Relaxed point defects in ScZrN (P-6m2)

Each is one defect in a periodic cell, named by the atoms that it adds and removes. Nearby atoms may have rearranged, and its site needn't be the most stable one. Unless it was free, the lattice is the bulk crystal's, which may come from another functional.

One interstitial Mg atom (MgN18Sc18Zr18, net moment 1.6 μB), relaxed in r2SCAN with the lattice free:
55
Lattice="4.8511 8.3559 0 4.8511 -8.3559 0.0001 0.0001 0 -10.7985" pbc="T T T"
N 4.853 -4.713 -9.4
N 3.242 -1.924 -9.417
N 6.464 -1.924 -9.417
N 1.617 0.863 -9.402
N 4.853 0.876 -9.407
N 8.089 0.863 -9.402
N 3.238 3.646 -9.407
N 6.467 3.646 -9.407
N 4.853 6.449 -9.416
Sc 3.251 -0.066 -8.265
Sc 6.454 -0.066 -8.265
Sc 1.633 2.72 -8.261
Sc 8.072 2.72 -8.261
Sc 3.238 5.52 -8.309
Sc 6.467 5.52 -8.309
Sc 4.853 8.282 -8.265
Sc 4.853 -2.856 -8.246
Sc 4.853 2.731 -8.222
Mg 4.853 -7.274 -5.421
Zr 4.853 -4.725 -5.421
Zr 2.712 -3.551 -5.421
Zr 6.994 -3.551 -5.421
Zr 4.853 -1.134 -5.421
Zr 1.79 -1.01 -5.421
Zr 7.916 -1.01 -5.421
Zr 3.166 1.79 -5.421
Zr 6.539 1.79 -5.421
Zr 4.853 4.825 -5.421
Sc 4.853 -2.856 -2.597
Sc 3.251 -0.066 -2.578
Sc 6.454 -0.066 -2.578
Sc 1.633 2.72 -2.582
Sc 4.853 2.731 -2.621
Sc 8.072 2.72 -2.582
Sc 4.853 8.282 -2.578
Sc 3.238 5.52 -2.534
Sc 6.467 5.52 -2.534
N 4.853 -4.713 -1.443
N 3.242 -1.924 -1.426
N 6.464 -1.924 -1.426
N 1.617 0.863 -1.441
N 4.853 0.876 -1.436
N 8.088 0.863 -1.441
N 3.238 3.646 -1.436
N 6.467 3.646 -1.436
N 4.853 6.449 -1.426
Zr 4.853 -6.562 -0.022
Zr 3.243 -3.78 -0.022
Zr 6.462 -3.78 -0.022
Zr 1.623 -0.982 -0.022
Zr 4.853 -0.996 -0.022
Zr 8.082 -0.982 -0.022
Zr 3.241 1.797 -0.022
Zr 6.465 1.797 -0.022
Zr 4.853 4.57 -0.022
